Relaxed point defects in PbTi2O6 (Pbcn)

Each is one defect in a periodic cell, named by the atoms that it adds and removes. Nearby atoms may have rearranged, and its site needn't be the most stable one. Unless it was free, the lattice is the bulk crystal's, which may come from another functional.

Ti in place of one O atom (O95Pb16Ti33, charge -1, atomic moments summing to 0.9 μB), loosely relaxed in r2SCAN:
144
Lattice="0 -11.3411 0 0 -5.6705 10.1296 -14.1066 0 0" pbc="T T T"
O -1.442 -8.93 0.099
O -1.419 -3.389 0.116
O -5.754 -6.191 0.15
O -5.727 -0.536 0.162
O -1.179 -0.776 0.38
O -5.874 -9.167 0.47
O -1.19 -6.291 0.478
O -5.901 -3.487 0.466
O -10.385 -0.738 0.545
O -10.708 -9.281 0.613
O -10.454 -6.402 0.552
O -10.672 -3.581 0.563
Pb -14.095 -10.316 1.006
Ti -4.688 -10.461 1.112
Ti -2.422 -7.54 1.129
Ti -4.648 -4.748 1.086
Ti -2.484 -1.915 1.066
Pb -14.056 -4.445 1.19
Ti -11.727 -7.493 1.344
Pb -7.07 -7.397 1.28
Pb -7.085 -1.73 1.259
Ti -9.453 -10.443 1.355
Ti -9.502 -4.724 1.43
Ti -11.687 -1.843 1.416
O -3.502 -9.213 1.949
O -12.826 -6.216 1.93
O -3.538 -3.564 1.946
O -3.643 -12.034 1.975
O -12.757 -11.893 1.967
O -3.677 -6.378 1.956
O -8.245 -9.171 2.072
O -8.252 -3.477 2.089
O -8.393 -11.849 2.388
O -8.405 -6.168 2.373
O -12.756 -3.282 2.436
O -12.717 -9.03 2.542
O -1.381 -7.996 2.63
O -1.526 -2.363 2.588
O -5.729 -10.85 2.684
O -5.756 -5.18 2.67
O -1.2 -4.903 2.889
O -5.888 -7.866 2.994
O -10.596 -7.704 3.039
O -5.887 -2.193 2.97
O -10.434 -10.639 3.124
O -10.449 -4.931 3.138
O -10.645 -2.091 3.101
O -1.089 -10.399 3.171
Ti -4.653 -12.299 3.642
Ti -4.691 -6.54 3.64
Ti -2.488 -3.736 3.61
Ti -2.751 -9.34 3.654
Ti -0.097 -8.92 3.745
Pb -0.066 -12.586 3.791
Pb -7.054 -9.625 3.793
Pb -7.031 -3.925 3.79
Ti -11.233 -9.171 3.872
Pb -13.993 -6.297 3.946
Ti -9.444 -12.283 3.967
Ti -9.396 -6.47 3.999
Ti -11.609 -3.629 4.002
O -3.499 -13.499 4.471
O -3.71 -10.641 4.488
O -3.512 -7.778 4.482
O -3.688 -4.964 4.477
O -8.217 -13.537 4.615
O -8.241 -7.851 4.592
O -12.911 -4.707 4.81
O -8.369 -10.846 4.912
O -12.709 -8.43 4.95
O -8.352 -5.155 4.922
O -12.513 -13.586 5.006
O -1.392 -8.78 5.105
O -1.364 -3.281 5.146
O -5.719 -11.863 5.213
O -5.736 -6.187 5.221
O -5.878 -9.175 5.525
O -5.87 -3.494 5.528
O -10.433 -12.018 5.641
O -1.508 -11.928 5.591
O -10.551 -9.211 5.641
O -10.492 -6.409 5.618
O -1.369 -6.091 5.71
O -10.526 -3.545 5.653
Ti -2.483 -13.222 6.165
Ti -4.656 -10.436 6.249
Ti -2.408 -7.47 6.191
Ti -4.638 -4.763 6.201
Pb -7.022 -13.08 6.34
Pb -13.958 -10.43 6.32
Pb -7.04 -7.439 6.332
Ti -11.58 -13.282 6.54
Ti -9.42 -10.466 6.503
Ti -11.686 -7.644 6.529
Ti -9.441 -4.755 6.515
Pb -0.131 -4.365 6.507
O -3.419 -9.274 6.995
O -12.994 -6.399 6.971
O -3.73 -6.417 7.041
O -3.448 -14.969 7.06
O -8.205 -14.839 7.148
O -3.747 -12.084 7.063
O -8.222 -9.185 7.156
O -12.855 -12.154 7.296
O -8.372 -6.224 7.425
O -12.63 -14.755 7.45
O -8.375 -11.886 7.455
O -12.706 -8.966 7.558
O -1.304 -13.79 7.679
O -1.399 -8.042 7.722
O -5.752 -10.861 7.761
O -5.723 -5.2 7.762
O -5.88 -13.572 8.07
O -1.175 -10.76 8.092
O -10.455 -10.683 8.15
O -5.888 -7.922 8.063
O -10.591 -13.555 8.247
O -10.648 -7.803 8.161
O -1.175 -5.059 8.21
O -10.39 -5.008 8.165
Ti -4.649 -12.312 8.741
Ti -2.417 -9.547 8.661
Ti -4.656 -6.684 8.712
Ti -2.513 -15.16 8.75
Pb -14.054 -6.945 8.771
Pb -7.028 -15.316 8.864
Pb -0.065 -12.553 8.914
Pb -7.07 -9.669 8.893
Ti -11.619 -15.202 9.016
Ti -9.446 -12.324 9.025
Ti -11.651 -9.516 9.017
Ti -9.449 -6.653 8.994
O -12.79 -16.545 9.455
O -3.453 -13.484 9.545
O -3.479 -7.861 9.518
O -3.657 -16.361 9.589
O -12.915 -10.745 9.636
O -3.677 -10.67 9.551
O -8.225 -13.574 9.693
O -8.231 -7.903 9.665
O -8.364 -16.529 9.966
O -12.787 -13.787 10.006
O -8.418 -10.86 9.994
O -12.776 -8.082 10.026

Pb in place of one O atom (O95Pb17Ti32, charge +2), loosely relaxed in r2SCAN:
144
Lattice="0 -11.3411 0 0 -5.6705 10.1296 -14.1066 0 0" pbc="T T T"
O -1.381 -3.366 0.076
O -1.354 -9.07 0.188
O -5.718 -6.201 0.152
O -5.691 -0.507 0.161
O -1.182 -6.338 0.435
O -5.875 -3.489 0.442
O -5.873 -9.148 0.467
O -10.493 -6.283 0.531
O -1.224 -0.674 0.473
O -10.701 -9.168 0.57
O -10.667 -3.452 0.608
O -10.476 -0.66 0.608
Ti -2.527 -1.908 1.008
Ti -4.641 -10.385 1.122
Ti -2.423 -7.553 1.112
Ti -4.66 -4.759 1.084
Ti -11.753 -7.442 1.255
Pb -7.076 -7.366 1.276
Pb -0.051 -4.532 1.269
Pb -7.01 -1.719 1.258
Ti -9.486 -10.356 1.374
Pb -0.043 -10.267 1.383
Ti -9.453 -4.64 1.42
Ti -11.687 -1.891 1.397
O -3.49 -3.582 1.948
O -3.608 -12.071 1.974
O -3.428 -9.221 1.955
O -3.653 -6.407 1.968
O -8.237 -9.123 2.066
O -12.964 -6.319 2.083
O -8.219 -3.411 2.119
O -13.035 -12.074 2.23
O -8.365 -11.82 2.354
O -12.666 -8.997 2.421
O -8.374 -6.084 2.362
O -12.718 -3.372 2.361
O -1.384 -2.598 2.46
O -1.334 -8.06 2.623
O -5.681 -10.847 2.689
O -5.726 -5.194 2.657
O -10.573 -7.53 2.946
O -5.903 -7.88 2.977
O -1.245 -5.124 2.961
O -5.834 -2.189 2.98
O -1.154 -10.738 3.133
O -10.392 -10.458 3.125
O -10.428 -4.842 3.105
O -10.732 -1.938 3.164
Ti -4.674 -6.636 3.641
Ti -2.546 -3.912 3.604
Ti -4.597 -12.287 3.664
Ti -2.501 -9.423 3.664
Pb -0.485 -12.813 3.831
Pb -7.048 -9.621 3.775
Ti -11.362 -8.873 3.784
Pb -0.072 -6.829 3.815
Pb -6.951 -3.936 3.797
Ti -9.257 -12.325 3.922
Ti -9.338 -6.404 3.996
Ti -11.728 -3.777 3.952
Pb -12.115 -11.449 4.344
O -3.383 -13.511 4.438
O -3.641 -10.657 4.509
O -3.545 -7.814 4.492
O -3.688 -5.013 4.505
O -8.151 -13.556 4.632
O -8.246 -7.81 4.578
O -12.949 -4.996 4.612
O -12.777 -13.598 4.872
O -8.382 -10.838 4.903
O -12.68 -7.942 4.887
O -8.367 -5.066 4.927
O -1.443 -8.796 5.064
O -1.34 -3.341 5.108
O -5.687 -11.867 5.222
O -5.758 -6.153 5.21
O -5.897 -9.162 5.52
O -1.226 -6.266 5.531
O -5.834 -3.461 5.548
O -10.423 -12.096 5.638
O -1.292 -12.067 5.573
O -10.687 -9.226 5.592
O -10.426 -6.347 5.636
O -10.693 -3.554 5.639
Ti -4.66 -10.398 6.183
Ti -2.471 -7.571 6.171
Ti -4.651 -4.758 6.234
Ti -2.513 -13.293 6.252
Pb -0.034 -10.062 6.292
Pb -7.068 -7.376 6.327
Pb -0.063 -4.548 6.331
Pb -7 -13.046 6.386
Ti -9.466 -10.38 6.49
Ti -9.488 -4.706 6.528
Ti -11.657 -7.503 6.574
Ti -11.624 -13.392 6.659
O -3.395 -14.947 7.023
O -3.672 -12.082 7.043
O -3.417 -9.231 6.981
O -3.683 -6.384 7.024
O -8.24 -9.133 7.126
O -8.236 -14.788 7.162
O -12.819 -12.095 7.16
O -12.928 -6.286 7.17
O -8.408 -11.836 7.429
O -12.724 -14.775 7.455
O -8.392 -6.141 7.455
O -12.633 -8.875 7.552
O -1.334 -13.754 7.734
O -5.715 -10.865 7.746
O -1.356 -8.049 7.701
O -5.718 -5.164 7.772
O -5.884 -7.866 8.042
O -5.847 -13.564 8.086
O -1.269 -10.774 8.073
O -10.459 -10.61 8.144
O -1.183 -5.073 8.076
O -10.639 -13.505 8.228
O -10.59 -7.754 8.177
O -10.474 -4.955 8.187
Ti -2.43 -9.525 8.677
Ti -4.658 -6.61 8.706
Ti -2.406 -15.16 8.778
Pb -0.033 -12.419 8.793
Ti -4.614 -12.302 8.753
Pb -7.042 -9.623 8.843
Pb -7.057 -15.276 8.877
Pb -0.043 -6.827 8.872
Ti -9.447 -12.233 9.016
Ti -11.675 -9.432 9.019
Ti -9.435 -6.602 9.038
Ti -11.718 -15.201 9.081
O -3.392 -13.498 9.546
O -3.459 -7.828 9.513
O -3.643 -16.329 9.564
O -3.672 -10.671 9.556
O -8.236 -13.491 9.681
O -12.932 -10.669 9.686
O -8.212 -7.848 9.685
O -12.948 -16.384 9.785
O -12.775 -13.648 9.912
O -8.405 -16.466 9.976
O -8.413 -10.786 9.963
O -12.747 -7.946 9.996

Pb in place of one O atom (O95Pb17Ti32, charge +4), loosely relaxed in r2SCAN:
144
Lattice="0 -11.3411 0 0 -5.6705 10.1296 -14.1066 0 0" pbc="T T T"
O -1.4 -3.363 0.101
O -1.342 -9.066 0.197
O -5.71 -6.222 0.181
O -5.691 -0.513 0.175
O -10.694 -9.173 0.538
O -5.876 -9.164 0.476
O -10.485 -6.277 0.508
O -1.18 -6.346 0.465
O -5.884 -3.508 0.463
O -1.211 -0.665 0.481
O -10.691 -3.477 0.551
O -10.496 -0.673 0.581
Ti -2.513 -1.887 1.03
Ti -4.634 -10.39 1.145
Ti -2.412 -7.569 1.147
Ti -4.68 -4.774 1.131
Ti -11.738 -7.432 1.242
Pb -7.032 -1.724 1.247
Pb -7.075 -7.398 1.289
Pb -0.053 -4.525 1.258
Ti -9.494 -10.374 1.361
Pb -0.012 -10.26 1.375
Ti -9.463 -4.646 1.383
Ti -11.706 -1.889 1.386
O -3.613 -12.069 1.984
O -3.399 -9.249 2
O -3.637 -6.425 2.002
O -3.493 -3.586 1.969
O -8.247 -9.145 2.07
O -12.944 -6.294 2.055
O -8.222 -3.419 2.09
O -12.999 -12.042 2.276
O -8.39 -11.826 2.34
O -8.359 -6.076 2.343
O -12.728 -3.362 2.342
O -12.651 -8.976 2.392
O -1.383 -2.582 2.472
O -5.675 -10.847 2.708
O -1.315 -8.077 2.68
O -5.695 -5.216 2.715
O -10.545 -7.526 2.908
O -5.871 -7.896 2.997
O -1.233 -5.108 2.971
O -5.843 -2.186 2.983
O -1.151 -10.763 3.109
O -10.451 -10.504 3.122
O -10.424 -4.839 3.087
O -10.711 -1.999 3.115
Ti -2.54 -3.908 3.604
Ti -4.611 -12.29 3.671
Ti -2.453 -9.474 3.676
Ti -4.635 -6.677 3.673
Pb -7.05 -9.628 3.79
Ti -11.342 -8.855 3.756
Pb -0.032 -6.795 3.792
Pb -6.969 -3.924 3.782
Pb -0.495 -12.805 3.858
Ti -9.299 -12.33 3.903
Ti -11.698 -3.749 3.916
Ti -9.317 -6.4 3.968
Pb -12.186 -11.345 4.4
O -3.344 -13.475 4.461
O -3.626 -10.652 4.524
O -3.391 -7.834 4.521
O -3.653 -5.021 4.532
O -8.171 -13.549 4.628
O -8.23 -7.797 4.567
O -12.942 -4.957 4.6
O -12.762 -13.52 4.834
O -12.678 -7.951 4.845
O -8.394 -10.843 4.889
O -8.367 -5.064 4.925
O -1.319 -3.296 5.12
O -5.676 -11.869 5.236
O -1.291 -8.976 5.195
O -5.695 -6.195 5.244
O -5.884 -9.16 5.53
O -1.193 -6.309 5.529
O -5.834 -3.475 5.539
O -10.481 -12.061 5.594
O -1.214 -11.953 5.621
O -10.655 -9.195 5.551
O -10.454 -6.338 5.598
O -10.716 -3.506 5.648
Ti -4.656 -10.393 6.196
Ti -2.45 -7.547 6.214
Ti -4.645 -4.746 6.222
Ti -2.519 -13.284 6.272
Pb -7.071 -7.372 6.332
Pb -0.055 -4.551 6.322
Pb -7.007 -13.05 6.377
Ti -9.457 -10.357 6.468
Pb -0.156 -10.12 6.496
Ti -11.659 -7.477 6.5
Ti -9.494 -4.683 6.517
Ti -11.659 -13.357 6.628
O -3.393 -14.914 7.027
O -3.412 -9.229 7.015
O -3.655 -12.08 7.062
O -12.924 -11.959 7.096
O -8.235 -9.127 7.122
O -3.63 -6.386 7.057
O -12.933 -6.303 7.147
O -8.241 -14.795 7.163
O -12.761 -14.705 7.441
O -8.427 -11.84 7.398
O -12.71 -9.015 7.38
O -8.438 -6.159 7.433
O -1.342 -13.742 7.745
O -1.317 -8.089 7.719
O -5.705 -10.873 7.761
O -5.711 -5.172 7.769
O -5.852 -13.57 8.084
O -1.281 -10.779 8.119
O -10.47 -10.601 8.122
O -5.883 -7.86 8.053
O -10.7 -7.779 8.144
O -1.182 -5.064 8.063
O -10.682 -13.46 8.188
O -10.498 -4.952 8.155
Ti -2.518 -9.481 8.75
Ti -4.67 -6.596 8.72
Ti -2.409 -15.158 8.792
Pb -0.041 -12.463 8.827
Ti -4.626 -12.324 8.774
Pb -7.031 -9.62 8.84
Pb -7.061 -15.286 8.881
Pb -0.045 -6.805 8.867
Ti -9.428 -12.234 8.997
Ti -11.689 -9.461 8.996
Ti -9.474 -6.625 9.012
Ti -11.712 -15.194 9.063
O -3.454 -7.834 9.521
O -3.642 -16.33 9.578
O -3.391 -13.505 9.578
O -12.952 -10.672 9.649
O -3.674 -10.678 9.583
O -8.237 -13.497 9.672
O -8.239 -7.85 9.66
O -12.939 -16.385 9.763
O -12.769 -13.653 9.906
O -8.416 -10.786 9.934
O -8.434 -16.488 9.951
O -12.764 -7.971 9.961

Pb in place of one O atom (O95Pb17Ti32, charge +6), loosely relaxed in r2SCAN:
144
Lattice="0 -11.3411 0 0 -5.6705 10.1296 -14.1066 0 0" pbc="T T T"
O -1.39 -3.354 0.117
O -1.357 -9.035 0.192
O -5.715 -6.21 0.192
O -5.692 -0.508 0.177
O -10.702 -9.18 0.532
O -5.881 -9.173 0.488
O -10.483 -6.301 0.507
O -1.182 -6.326 0.486
O -10.641 -3.511 0.496
O -5.877 -3.514 0.454
O -1.207 -0.65 0.51
O -10.477 -0.679 0.582
Ti -4.667 -4.771 1.142
Ti -2.511 -1.899 1.051
Ti -4.629 -10.397 1.156
Ti -2.415 -7.545 1.151
Ti -11.597 -2.08 1.216
Pb -6.996 -1.764 1.235
Ti -9.471 -10.378 1.288
Ti -11.727 -7.441 1.258
Pb -7.058 -7.42 1.277
Pb -0.05 -4.519 1.284
Pb -0.062 -10.209 1.372
Ti -9.379 -4.713 1.398
O -3.603 -12.06 1.993
O -3.408 -9.236 2.009
O -3.638 -6.403 2.013
O -3.488 -3.571 1.98
O -8.251 -9.168 2.075
O -12.946 -6.313 2.073
O -8.21 -3.443 2.114
O -13.096 -12.044 2.243
O -8.344 -11.837 2.317
O -8.366 -6.114 2.336
O -12.662 -3.362 2.317
O -12.672 -9.043 2.44
O -1.35 -2.591 2.478
O -5.67 -10.849 2.718
O -1.316 -8.084 2.672
O -5.698 -5.219 2.711
O -10.567 -7.544 2.943
O -5.865 -7.885 2.995
O -1.229 -5.101 2.99
O -5.83 -2.197 2.991
O -1.147 -10.714 3.145
O -10.425 -10.447 3.124
O -10.429 -4.864 3.072
O -10.638 -1.991 3.086
Ti -2.534 -3.901 3.616
Ti -4.616 -12.286 3.675
Ti -2.495 -9.436 3.688
Ti -4.629 -6.662 3.678
Pb -7.017 -9.6 3.792
Ti -11.393 -8.845 3.807
Pb -0.06 -6.808 3.8
Pb -6.928 -3.947 3.819
Pb -0.657 -12.731 3.899
Ti -9.105 -12.325 3.91
Pb -11.869 -11.768 3.913
Ti -11.687 -3.826 3.921
Ti -9.326 -6.422 4.001
O -3.306 -13.439 4.46
O -3.634 -10.638 4.537
O -3.393 -7.824 4.53
O -3.657 -5.01 4.539
O -8.228 -7.802 4.581
O -12.954 -4.964 4.603
O -8.107 -13.577 4.673
O -12.846 -13.458 4.799
O -8.372 -10.84 4.885
O -12.727 -7.967 4.882
O -8.39 -5.051 4.917
O -5.674 -11.859 5.235
O -1.3 -8.955 5.207
O -5.709 -6.17 5.233
O -1.341 -3.288 5.155
O -10.528 -12.017 5.54
O -5.88 -9.145 5.543
O -1.204 -6.299 5.538
O -10.695 -9.205 5.563
O -10.487 -6.329 5.585
O -10.75 -3.465 5.628
O -5.81 -3.456 5.568
O -1.245 -11.901 5.69
Ti -4.644 -10.382 6.207
Ti -2.445 -7.544 6.234
Ti -4.643 -4.754 6.233
Ti -2.547 -13.292 6.315
Pb -7.058 -7.36 6.341
Pb -0.084 -4.552 6.328
Pb -6.949 -13.025 6.429
Ti -9.472 -10.334 6.465
Pb -0.178 -10.109 6.511
Ti -11.678 -7.45 6.518
Ti -9.5 -4.637 6.518
Ti -11.712 -13.315 6.652
O -3.41 -14.897 7.046
O -3.415 -9.222 7.033
O -3.672 -12.065 7.077
O -12.944 -11.906 7.083
O -8.25 -9.125 7.118
O -3.634 -6.378 7.063
O -8.238 -14.786 7.169
O -12.949 -6.28 7.172
O -8.479 -11.871 7.348
O -12.794 -14.674 7.424
O -12.72 -9.011 7.374
O -8.462 -6.154 7.405
O -5.744 -10.903 7.747
O -1.318 -8.076 7.736
O -1.356 -13.723 7.763
O -5.722 -5.194 7.766
O -5.831 -13.584 8.123
O -10.476 -10.622 8.102
O -5.879 -7.863 8.055
O -10.706 -7.788 8.136
O -1.209 -5.044 8.072
O -10.517 -4.942 8.14
O -10.711 -13.446 8.176
O -1.277 -10.762 8.151
Ti -4.661 -6.599 8.731
Ti -2.433 -15.144 8.799
Pb -0.051 -12.452 8.848
Ti -4.616 -12.303 8.801
Pb -7.022 -9.617 8.828
Ti -2.51 -9.472 8.764
Pb -7.031 -15.292 8.873
Ti -11.71 -9.504 8.928
Pb -0.08 -6.772 8.883
Ti -9.426 -12.251 8.99
Ti -9.465 -6.633 8.979
Ti -11.735 -15.194 9.057
O -3.447 -7.829 9.538
O -3.651 -16.326 9.583
O -3.401 -13.493 9.597
O -3.68 -10.67 9.588
O -8.233 -7.847 9.65
O -8.237 -13.502 9.662
O -12.95 -10.672 9.663
O -12.959 -16.375 9.77
O -8.436 -16.477 9.913
O -12.777 -13.653 9.921
O -8.413 -10.796 9.912
O -12.764 -7.973 9.931

Pb in place of one O atom (O95Pb17Ti32, charge -2), loosely relaxed in r2SCAN:
144
Lattice="0 -11.3411 0 0 -5.6705 10.1296 -14.1066 0 0" pbc="T T T"
O -1.491 -8.887 0.034
O -5.801 -6.164 0.127
O -1.415 -3.419 0.063
O -5.7 -0.508 0.138
O -1.243 -0.764 0.424
O -5.865 -9.148 0.464
O -1.21 -6.293 0.453
O -5.895 -3.475 0.453
O -10.7 -9.216 0.599
O -10.481 -6.319 0.562
O -10.637 -3.524 0.566
O -10.371 -0.69 0.594
Ti -2.515 -1.939 0.999
Ti -4.624 -10.395 1.109
Ti -2.451 -7.561 1.071
Ti -4.678 -4.774 1.089
Pb -0.022 -10.113 1.321
Ti -11.747 -7.485 1.331
Pb -7.069 -7.378 1.282
Pb -0.061 -4.507 1.312
Pb -7.015 -1.704 1.253
Ti -9.477 -10.382 1.367
Ti -9.455 -4.655 1.421
Ti -11.676 -1.878 1.392
O -3.457 -9.195 1.918
O -3.711 -6.395 1.94
O -3.635 -12.072 1.951
O -3.594 -3.605 1.975
O -12.735 -11.978 2.071
O -8.219 -9.133 2.063
O -12.963 -6.311 2.104
O -8.222 -3.403 2.109
O -8.335 -11.816 2.388
O -8.328 -6.073 2.375
O -12.698 -3.359 2.391
O -1.458 -2.694 2.397
O -12.502 -8.858 2.567
O -1.378 -8.006 2.606
O -5.703 -10.85 2.656
O -5.761 -5.201 2.663
O -10.463 -7.496 2.947
O -5.898 -7.891 2.985
O -1.24 -5.142 3.008
O -5.851 -2.173 2.978
O -10.384 -4.842 3.133
O -1.378 -10.695 3.168
O -10.323 -10.453 3.152
O -10.665 -1.973 3.172
Ti -4.596 -12.258 3.643
Ti -2.485 -9.422 3.634
Ti -4.676 -6.623 3.64
Ti -2.536 -3.888 3.598
Pb -0.521 -12.757 3.803
Pb -7.05 -9.636 3.775
Ti -11.209 -8.838 3.843
Pb -0.054 -6.867 3.844
Pb -6.951 -3.91 3.785
Ti -9.27 -12.316 3.944
Ti -9.301 -6.362 4.007
Ti -11.705 -3.755 4.001
Pb -12.158 -11.457 4.231
O -3.389 -13.486 4.392
O -3.743 -10.623 4.495
O -3.561 -7.751 4.539
O -3.712 -4.997 4.491
O -8.159 -13.557 4.648
O -8.249 -7.828 4.58
O -12.941 -4.984 4.625
O -8.363 -10.837 4.939
O -12.623 -7.939 4.915
O -8.3 -5.072 4.95
O -12.572 -13.66 4.978
O -1.404 -8.749 5.049
O -1.398 -3.337 5.15
O -5.733 -11.857 5.191
O -5.764 -6.16 5.214
O -5.915 -9.155 5.517
O -1.219 -6.25 5.541
O -5.836 -3.445 5.539
O -10.417 -12.076 5.64
O -10.391 -6.374 5.646
O -1.496 -11.94 5.713
O -10.671 -9.226 5.682
O -10.593 -3.599 5.668
Ti -2.517 -13.241 6.22
Ti -4.658 -10.408 6.173
Ti -2.466 -7.566 6.165
Ti -4.662 -4.753 6.216
Pb -0.049 -10.107 6.276
Pb -7.059 -7.406 6.323
Pb -0.069 -4.525 6.339
Pb -7.006 -13.025 6.388
Ti -9.464 -10.408 6.523
Ti -11.617 -13.365 6.621
Ti -11.65 -7.514 6.587
Ti -9.438 -4.717 6.552
O -3.475 -14.936 7.035
O -3.789 -12.07 7.035
O -3.412 -9.237 6.951
O -3.669 -6.375 7.026
O -12.949 -6.318 7.104
O -8.204 -14.789 7.171
O -12.84 -12.119 7.203
O -8.25 -9.143 7.153
O -12.699 -14.781 7.438
O -8.423 -11.857 7.455
O -8.341 -6.171 7.462
O -12.647 -8.892 7.561
O -1.352 -13.739 7.702
O -5.795 -10.856 7.71
O -1.353 -8.057 7.704
O -5.722 -5.179 7.762
O -5.867 -7.885 8.038
O -5.896 -13.568 8.089
O -1.252 -10.771 8.101
O -1.194 -5.056 8.072
O -10.614 -13.523 8.237
O -10.476 -10.642 8.163
O -10.593 -7.765 8.206
O -10.391 -4.973 8.188
Ti -2.461 -15.132 8.724
Ti -4.665 -12.273 8.73
Ti -2.433 -9.534 8.669
Ti -4.648 -6.623 8.698
Pb -0.056 -12.46 8.839
Pb -7.039 -15.289 8.88
Pb -7.052 -9.639 8.868
Pb -0.018 -6.831 8.854
Ti -9.475 -12.276 9.043
Ti -11.697 -9.464 9.035
Ti -9.425 -6.611 9.032
Ti -11.706 -15.227 9.052
O -12.806 -16.511 9.534
O -3.529 -13.461 9.522
O -3.719 -10.657 9.532
O -3.482 -7.857 9.491
O -3.647 -16.342 9.565
O -8.248 -13.524 9.704
O -12.943 -10.696 9.722
O -8.195 -7.864 9.678
O -8.353 -16.487 9.991
O -12.783 -13.699 9.965
O -8.422 -10.807 9.971
O -12.754 -8.001 10.007

Pb in place of one O atom (O95Pb17Ti32, charge -4), loosely relaxed in r2SCAN:
144
Lattice="0 -11.3411 0 0 -5.6705 10.1296 -14.1066 0 0" pbc="T T T"
O -1.511 -8.91 0.02
O -5.808 -6.164 0.117
O -1.425 -3.396 0.088
O -5.756 -0.506 0.111
O -1.206 -6.314 0.433
O -5.891 -3.471 0.45
O -1.25 -0.731 0.422
O -5.908 -9.146 0.459
O -10.704 -9.248 0.581
O -10.435 -6.326 0.56
O -10.665 -3.529 0.586
O -10.39 -0.699 0.593
Ti -2.528 -1.903 1.002
Ti -4.673 -10.412 1.102
Ti -2.479 -7.571 1.059
Ti -4.668 -4.774 1.084
Pb -0.04 -10.083 1.339
Ti -11.758 -7.464 1.35
Pb -7.082 -7.375 1.273
Pb -0.043 -4.511 1.27
Pb -7.02 -1.716 1.257
Ti -9.49 -10.389 1.364
Ti -9.478 -4.665 1.417
Ti -11.708 -1.858 1.397
O -3.686 -12.061 1.933
O -3.585 -9.199 1.903
O -3.727 -6.381 1.929
O -12.854 -6.194 1.918
O -3.602 -3.584 1.947
O -12.73 -11.931 2.093
O -8.245 -9.129 2.068
O -8.235 -3.408 2.102
O -8.353 -11.831 2.374
O -8.326 -6.065 2.384
O -12.741 -3.314 2.395
O -1.53 -2.562 2.447
O -1.504 -8.099 2.513
O -12.499 -8.819 2.588
O -5.772 -5.19 2.644
O -5.76 -10.863 2.652
O -1.296 -5.048 2.918
O -5.918 -7.876 2.98
O -10.469 -7.472 2.963
O -5.862 -2.175 2.983
O -1.442 -10.704 3.13
O -10.393 -4.828 3.136
O -10.311 -10.469 3.158
O -10.68 -1.949 3.17
Ti -2.519 -9.391 3.596
Ti -4.686 -6.605 3.629
Ti -2.527 -3.87 3.57
Ti -4.614 -12.243 3.654
Pb -0.525 -12.693 3.821
Pb -7.057 -9.619 3.779
Pb -0.022 -6.93 3.833
Pb -6.959 -3.914 3.775
Ti -9.272 -12.304 3.94
Ti -11.172 -8.841 3.876
Ti -9.311 -6.345 4.008
Ti -11.706 -3.706 3.994
Pb -12.156 -11.393 4.272
O -3.427 -13.454 4.415
O -3.784 -10.604 4.481
O -3.577 -7.724 4.515
O -3.741 -4.971 4.473
O -8.176 -13.568 4.636
O -8.256 -7.816 4.58
O -12.909 -4.865 4.687
O -8.325 -10.867 4.944
O -12.554 -13.584 4.969
O -12.472 -8.093 5.03
O -8.311 -5.056 4.956
O -1.478 -8.791 5.078
O -1.396 -3.303 5.126
O -5.74 -11.864 5.201
O -5.791 -6.152 5.195
O -5.917 -9.144 5.517
O -5.857 -3.452 5.539
O -10.393 -6.349 5.648
O -10.405 -12.077 5.65
O -1.515 -11.918 5.712
O -10.506 -9.254 5.677
O -1.385 -6.16 5.652
O -10.59 -3.569 5.674
Ti -2.444 -7.515 6.141
Ti -2.533 -13.239 6.207
Ti -4.655 -10.399 6.175
Ti -4.666 -4.766 6.203
Pb -0.06 -10.084 6.279
Pb -7.061 -7.404 6.332
Pb -0.106 -4.523 6.342
Pb -7.011 -13.047 6.377
Ti -9.427 -10.438 6.544
Ti -11.621 -13.36 6.627
Ti -11.643 -7.522 6.59
Ti -9.469 -4.72 6.553
O -3.477 -14.946 7.012
O -3.794 -12.076 7.03
O -3.446 -9.26 6.998
O -3.75 -6.393 7.027
O -12.984 -6.337 7.086
O -8.227 -14.793 7.174
O -12.854 -12.108 7.192
O -8.223 -9.153 7.166
O -12.713 -14.775 7.431
O -8.392 -11.885 7.476
O -8.357 -6.174 7.464
O -12.634 -8.906 7.555
O -1.36 -13.745 7.688
O -5.791 -10.859 7.71
O -1.354 -8.059 7.704
O -5.754 -5.18 7.747
O -5.889 -7.896 8.045
O -5.901 -13.575 8.083
O -1.255 -10.755 8.099
O -1.186 -5.035 8.106
O -10.619 -13.527 8.245
O -10.466 -10.661 8.173
O -10.58 -7.796 8.23
O -10.426 -4.989 8.181
Ti -2.49 -15.139 8.72
Ti -4.68 -12.278 8.718
Ti -2.445 -9.525 8.67
Ti -4.663 -6.629 8.688
Pb -0.06 -12.473 8.833
Pb -7.051 -15.298 8.872
Pb -7.045 -9.647 8.878
Pb -0.035 -6.821 8.855
Ti -11.683 -9.463 9.024
Ti -9.432 -6.619 9.038
Ti -11.727 -15.223 9.055
Ti -9.48 -12.284 9.052
O -3.555 -13.49 9.488
O -3.709 -10.67 9.535
O -3.494 -7.853 9.487
O -12.835 -16.5 9.552
O -3.679 -16.352 9.554
O -12.971 -10.664 9.641
O -8.257 -13.542 9.705
O -8.21 -7.872 9.684
O -8.378 -16.488 9.986
O -12.793 -13.71 9.961
O -8.414 -10.808 9.978
O -12.769 -7.992 10.004
